Relaxed structures: Pm-3m NiAl(110) on Pnma TiSi(001)

10 cells of NiAl(110) on 5 of TiSi(001), with [1-11] along [120]; the film is strained by +4.6% and −2.4% in the plane and −1.4% along its normal. The learned potential PET-MAD placed the film on the substrate, for up to three pairs of terminations. DFT then relaxed up to 6 Å on each side of the interface, with the rest of the substrate held and the rest of the film rigid, and the same atoms of each slab alone.

The interface (60 Al, 60 Ni, 50 Si and 50 Ti atoms), relaxed in r2SCAN+rVV10:
220
Lattice="-7.2539 6.4998 0 -10.8808 -6.4998 0 0 0 36" pbc="T T F"
Si -15.416 0.216 6.572
Si -11.789 0.216 6.572
Si -8.162 0.216 6.572
Si -4.535 0.216 6.572
Si -0.908 0.216 6.572
Ti -9.977 -4.592 6.67
Ti -13.604 1.908 6.67
Ti -9.977 1.908 6.67
Ti -6.35 1.908 6.67
Ti -2.723 1.908 6.67
Si -11.79 -2.946 7.496
Si -8.163 -2.946 7.496
Si -11.79 3.554 7.496
Si -8.163 3.554 7.496
Si -4.536 3.554 7.496
Ti -13.603 -1.117 7.732
Ti -9.976 -1.117 7.732
Ti -6.349 -1.117 7.732
Ti -2.722 -1.117 7.732
Ti -6.349 5.382 7.732
Ti -11.789 -5.337 9.02
Ti -15.416 1.163 9.02
Ti -11.789 1.163 9.02
Ti -8.162 1.163 9.02
Ti -4.535 1.163 9.02
Si -13.602 -3.519 9.054
Si -9.975 -3.519 9.054
Si -6.348 -3.519 9.054
Si -9.975 2.981 9.054
Si -6.348 2.981 9.054
Si -17.229 -0.286 10.13
Si -13.602 -0.286 10.13
Si -9.975 -0.286 10.13
Si -6.348 -0.286 10.13
Si -2.721 -0.286 10.13
Ti -15.415 -2.097 10.179
Ti -11.788 -2.097 10.179
Ti -8.161 -2.097 10.179
Ti -4.534 -2.097 10.179
Ti -8.161 4.403 10.179
Ti -9.974 -4.393 11.467
Si -15.415 0.286 11.55
Si -11.787 0.286 11.55
Si -8.161 0.286 11.55
Si -4.534 0.286 11.55
Si -0.907 0.286 11.55
Ti -13.601 2.107 11.467
Ti -9.974 2.107 11.467
Ti -6.347 2.107 11.467
Ti -2.72 2.107 11.467
Si -11.787 -2.964 12.6
Si -8.161 -2.964 12.6
Si -11.787 3.536 12.6
Si -8.161 3.536 12.6
Si -4.534 3.536 12.6
Ti -13.602 -1.157 12.666
Ti -9.975 -1.155 12.658
Ti -6.344 -1.154 12.657
Ti -2.719 -1.155 12.66
Ti -6.341 5.345 12.664
Ti -11.788 -5.341 13.946
Ti -11.813 1.162 13.943
Ti -8.164 1.168 13.927
Ti -4.524 1.152 13.948
Si -9.975 -3.527 14.049
Ti -15.416 1.155 13.951
Si -13.601 -3.534 14.086
Si -6.356 -3.526 14.064
Si -9.981 2.965 14.071
Si -6.336 2.96 14.076
Si -17.227 -0.254 15.042
Si -2.72 -0.252 15.049
Si -10 -0.25 15.031
Si -6.327 -0.247 15.03
Si -13.605 -0.265 15.062
Ti -15.408 -2.103 15.204
Ti -11.784 -2.104 15.203
Ti -8.17 -2.105 15.199
Ti -4.542 -2.09 15.175
Ti -8.15 4.421 15.156
Ti -9.935 -4.408 16.447
Si -8.17 0.323 16.42
Si -11.818 0.338 16.526
Ti -13.647 2.137 16.515
Ti -10.031 2.088 16.508
Ti -6.218 2.061 16.544
Si -4.503 0.227 16.625
Si -15.412 0.285 16.554
Si -0.918 0.331 16.581
Ti -2.755 2.082 16.566
Ti -2.634 -1.394 17.409
Ti -6.459 -1.24 17.383
Ti -6.412 5.278 17.45
Ti -10.015 -1.148 17.466
Ti -13.543 -1.15 17.582
Si -8.086 3.393 17.569
Si -11.845 3.546 17.642
Si -11.718 -3.089 17.665
Si -8.238 -2.98 17.744
Si -4.545 3.56 17.703
Ni -8.018 1.155 18.472
Al -10.794 -5.693 19.287
Ni -9.921 -3.412 19.284
Al -15.166 1.437 19.268
Ni -6.538 -2.806 19.374
Al -5.789 -0.023 19.539
Al -2.754 0.32 19.481
Ni -10.329 0.493 19.539
Al -12.228 1.928 19.496
Ni -4.436 2.039 19.517
Al -9.579 2.858 19.457
Al -6.475 3.282 19.522
Ni -8.22 5.014 19.474
Ni -12.596 -3.962 19.592
Ni -4.048 -1.813 19.553
Al -8.381 -1.061 19.558
Ni -16.172 -0.843 19.588
Al -11.555 -1.622 19.677
Ni -13.407 -0.123 19.806
Al -14.331 -2.333 19.855
Ni -9.322 -5.258 21.359
Al -8.209 -3.055 21.402
Ni -1.281 0.599 21.439
Al -8.865 0.932 21.419
Al -11.095 -3.644 21.496
Al -5.344 -2.389 21.508
Ni -9.925 -1.366 21.483
Ni -4.322 -0.051 21.483
Ni -13.702 1.846 21.481
Ni -10.745 2.505 21.508
Ni -7.901 3.211 21.521
Al -9.71 4.836 21.464
Al -6.801 5.444 21.477
Ni -7.125 -0.77 21.599
Al -14.837 -0.408 21.636
Al -11.778 0.265 21.581
Al -6.075 1.58 21.589
Al -3.145 2.178 21.585
Ni -5.049 3.787 21.59
Ni -12.875 -2.001 21.673
Al -10.752 -5.584 23.466
Ni -12.552 -3.952 23.52
Ni -9.655 -3.321 23.481
Ni -6.788 -2.71 23.491
Al -14.412 -2.362 23.536
Ni -3.867 -2.023 23.486
Al -11.424 -1.681 23.534
Al -8.584 -1.061 23.511
Ni -16.26 -0.757 23.539
Al -5.685 -0.405 23.523
Ni -13.296 -0.077 23.51
Al -2.785 0.257 23.48
Ni -10.358 0.607 23.523
Ni -7.544 1.23 23.516
Al -15.142 1.542 23.486
Ni -4.602 1.87 23.53
Al -12.216 2.199 23.499
Al -9.32 2.871 23.498
Al -6.457 3.493 23.534
Ni -8.236 5.158 23.498
Ni -9.315 -5.274 25.501
Al -11.129 -3.65 25.494
Al -8.227 -3 25.494
Al -5.326 -2.35 25.494
Ni -12.942 -2.025 25.501
Ni -10.04 -1.375 25.501
Ni -7.139 -0.725 25.501
Al -14.756 -0.4 25.494
Ni -4.237 -0.075 25.501
Al -11.854 0.25 25.494
Ni -1.335 0.575 25.501
Al -8.953 0.9 25.494
Al -6.051 1.55 25.494
Ni -13.667 1.875 25.501
Al -3.15 2.2 25.494
Ni -10.765 2.525 25.501
Ni -7.864 3.175 25.501
Ni -4.962 3.825 25.501
Al -9.678 4.8 25.494
Al -6.776 5.45 25.494
Ni -12.58 -3.974 27.438
Ni -9.678 -3.324 27.438
Ni -6.777 -2.674 27.438
Ni -3.875 -2.024 27.438
Ni -16.207 -0.724 27.438
Ni -13.305 -0.074 27.438
Ni -10.404 0.576 27.438
Ni -7.502 1.226 27.438
Ni -4.601 1.876 27.438
Ni -8.228 5.126 27.438
Al -10.767 -5.599 27.495
Al -14.394 -2.349 27.495
Al -11.492 -1.699 27.495
Al -8.591 -1.049 27.495
Al -5.689 -0.399 27.495
Al -2.788 0.251 27.495
Al -15.119 1.551 27.495
Al -12.218 2.201 27.495
Al -9.316 2.851 27.495
Al -6.415 3.501 27.495
Ni -9.315 -5.272 29.375
Ni -12.942 -2.022 29.375
Ni -10.041 -1.372 29.375
Ni -7.139 -0.722 29.375
Ni -4.237 -0.072 29.375
Ni -1.336 0.578 29.375
Ni -13.668 1.878 29.375
Ni -10.766 2.528 29.375
Ni -7.865 3.178 29.375
Ni -4.963 3.828 29.375
Al -11.129 -3.647 29.529
Al -8.227 -2.997 29.529
Al -5.326 -2.347 29.529
Al -14.756 -0.397 29.529
Al -11.854 0.253 29.529
Al -8.953 0.903 29.529
Al -6.051 1.553 29.529
Al -3.15 2.203 29.529
Al -9.678 4.803 29.529
Al -6.777 5.453 29.529

The strained slab of Pm-3m NiAl(110) alone (60 Al and 60 Ni atoms), relaxed in r2SCAN+rVV10:
120
Lattice="-7.2539 6.4998 0 -10.8808 -6.4998 0 0 0 24" pbc="T T F"
Al -10.761 -5.576 6.955
Al -14.389 -2.326 6.955
Al -11.487 -1.676 6.955
Al -8.586 -1.026 6.955
Al -5.684 -0.376 6.955
Al -2.782 0.274 6.955
Al -15.114 1.574 6.955
Al -12.213 2.224 6.955
Al -9.31 2.874 6.955
Al -6.41 3.523 6.955
Ni -12.575 -3.951 7.144
Ni -9.674 -3.302 7.144
Ni -6.772 -2.651 7.144
Ni -3.87 -2.001 7.144
Ni -16.202 -0.702 7.144
Ni -13.301 -0.051 7.144
Ni -10.399 0.599 7.144
Ni -7.497 1.249 7.144
Ni -4.597 1.898 7.144
Ni -8.223 5.149 7.144
Ni -9.311 -5.252 9.046
Al -11.124 -3.627 9.011
Al -8.223 -2.977 9.011
Al -5.321 -2.327 9.011
Ni -12.938 -2.002 9.045
Ni -10.036 -1.352 9.045
Ni -7.135 -0.702 9.046
Al -14.751 -0.377 9.011
Ni -4.233 -0.052 9.045
Al -11.85 0.273 9.011
Ni -1.331 0.598 9.045
Al -8.948 0.923 9.011
Al -6.047 1.573 9.011
Ni -13.663 1.898 9.046
Al -3.145 2.223 9.01
Ni -10.761 2.548 9.045
Ni -7.86 3.198 9.046
Ni -4.959 3.848 9.046
Al -9.673 4.823 9.011
Al -6.772 5.473 9.011
Al -10.761 -5.577 11.006
Ni -12.575 -3.952 11
Ni -9.674 -3.303 11
Ni -6.771 -2.652 11
Al -14.388 -2.327 11.006
Ni -3.87 -2.002 11
Al -11.487 -1.677 11.006
Al -8.586 -1.028 11.006
Ni -16.202 -0.702 11
Al -5.684 -0.377 11.006
Ni -13.3 -0.052 11
Al -2.782 0.273 11.006
Ni -10.399 0.598 11
Ni -7.498 1.247 11
Al -15.114 1.573 11.006
Ni -4.595 1.898 11
Al -12.212 2.223 11.006
Al -9.311 2.873 11.006
Al -6.409 3.522 11.006
Ni -8.222 5.148 11
Ni -9.31 -5.252 12.994
Al -11.124 -3.628 12.988
Al -8.223 -2.978 12.988
Al -5.321 -2.328 12.988
Ni -12.937 -2.002 12.994
Ni -10.036 -1.352 12.994
Ni -7.134 -0.702 12.994
Al -14.751 -0.378 12.988
Ni -4.233 -0.052 12.994
Al -11.85 0.272 12.988
Ni -1.331 0.597 12.994
Al -8.948 0.922 12.988
Al -6.047 1.572 12.988
Ni -13.663 1.897 12.994
Al -3.145 2.222 12.988
Ni -10.761 2.547 12.994
Ni -7.86 3.198 12.994
Ni -4.958 3.848 12.994
Al -9.674 4.822 12.988
Al -6.772 5.472 12.988
Ni -12.575 -3.952 14.932
Ni -9.674 -3.302 14.932
Ni -6.772 -2.652 14.932
Ni -3.871 -2.002 14.932
Ni -16.202 -0.702 14.932
Ni -13.301 -0.052 14.932
Ni -10.399 0.598 14.932
Ni -7.498 1.248 14.932
Ni -4.596 1.898 14.932
Ni -8.223 5.148 14.932
Al -10.762 -5.577 14.988
Al -14.389 -2.327 14.988
Al -11.488 -1.677 14.988
Al -8.586 -1.027 14.988
Al -5.685 -0.377 14.988
Al -2.783 0.273 14.988
Al -15.115 1.573 14.988
Al -12.213 2.223 14.988
Al -9.312 2.873 14.988
Al -6.41 3.523 14.988
Ni -9.311 -5.25 16.868
Ni -12.938 -2 16.868
Ni -10.036 -1.35 16.868
Ni -7.135 -0.7 16.868
Ni -4.233 -0.05 16.868
Ni -1.332 0.6 16.868
Ni -13.663 1.9 16.868
Ni -10.762 2.55 16.868
Ni -7.86 3.2 16.868
Ni -4.958 3.85 16.868
Al -11.125 -3.624 17.022
Al -8.223 -2.974 17.022
Al -5.322 -2.324 17.022
Al -14.752 -0.374 17.022
Al -11.85 0.275 17.022
Al -8.948 0.925 17.022
Al -6.047 1.575 17.022
Al -3.145 2.226 17.022
Al -9.674 4.825 17.022
Al -6.772 5.475 17.022
